Relaxed crystal structures

LaNi5Ge2 (Immm), relaxed in r2SCAN:
{"group": "Immm", "cell": {"a": 3.76, "b": 6.608, "c": 9.361}, "sites": [["La", "2a", 0, 0, 0], ["Ni", "2d", 0.5, 0, 0.5], ["Ni", "8l", 0, 0.184, 0.3574], ["Ge", "4j", 0.5, 0, 0.2569]]}

Ni2GaGe (Fm-3m), relaxed in r2SCAN:
{"group": "Fm-3m", "cell": {"a": 5.795}, "sites": [["Ni", "8c", 0.25, 0.25, 0.25], ["Ga", "4a", 0, 0, 0], ["Ge", "4b", 0.5, 0.5, 0.5]]}

Ni3Ga5Ge (P3m1), relaxed in r2SCAN:
{"group": "P3m1", "cell": {"a": 3.978, "c": 9.736}, "sites": [["Ni", "1a", 0, 0, 0], ["Ni", "1c", "2/3", "1/3", 0.324], ["Ni", "1b", "1/3", "2/3", 0.6602], ["Ge", "1a", 0, 0, 0.2475], ["Ga", "1a", 0, 0, 0.7478], ["Ga", "1c", "2/3", "1/3", 0.5791], ["Ga", "1c", "2/3", "1/3", 0.0727], ["Ga", "1b", "1/3", "2/3", 0.909], ["Ga", "1b", "1/3", "2/3", 0.4124]]}

Co2NiGe6 (P-3m1), relaxed in r2SCAN:
{"group": "P-3m1", "cell": {"a": 3.976, "c": 9.715}, "sites": [["Ni", "1a", 0, 0, 0], ["Co", "2d", "1/3", "2/3", 0.6683], ["Ge", "2c", 0, 0, 0.2555], ["Ge", "2d", "1/3", "2/3", 0.9143], ["Ge", "2d", "1/3", "2/3", 0.4183]]}

NiAl8Ge (P4/mmm), relaxed in r2SCAN:
{"group": "P4/mmm", "cell": {"a": 3.975, "c": 19.337}, "sites": [["Ni", "2f", 0, 0.5, 0], ["Al", "2g", 0, 0, 0.0776], ["Al", "2h", 0.5, 0.5, 0.077], ["Al", "4i", 0, 0.5, 0.1825], ["Ge", "2g", 0, 0, 0.2936], ["Al", "2h", 0.5, 0.5, 0.29], ["Al", "4i", 0, 0.5, 0.3971], ["Al", "1b", 0, 0, 0.5], ["Al", "1d", 0.5, 0.5, 0.5]]}

Ni3Ga4Ge4 (P-43m), relaxed in r2SCAN:
{"group": "P-43m", "cell": {"a": 5.566}, "sites": [["Ni", "3c", 0, 0.5, 0.5], ["Ga", "4e", 0.2366, 0.2366, 0.2366], ["Ge", "4e", 0.749, 0.749, 0.749]]}

Ni3Zn4Ge4 (P-43m), relaxed in r2SCAN:
{"group": "P-43m", "cell": {"a": 5.513}, "sites": [["Ni", "3c", 0, 0.5, 0.5], ["Zn", "4e", 0.2245, 0.2245, 0.2245], ["Ge", "4e", 0.7421, 0.7421, 0.7421]]}

Ni2GeSb (P-6m2), relaxed in PBEsol:
{"group": "P-6m2", "cell": {"a": 3.769, "c": 4.949}, "sites": [["Ni", "2g", 0, 0, 0.2412], ["Ge", "1c", "1/3", "2/3", 0], ["Sb", "1f", "2/3", "1/3", 0.5]]}

MgNi2Ge (Fm-3m), relaxed in PBEsol:
{"group": "Fm-3m", "cell": {"a": 5.832}, "sites": [["Ni", "8c", 0.25, 0.25, 0.25], ["Mg", "4a", 0, 0, 0], ["Ge", "4b", 0.5, 0.5, 0.5]]}
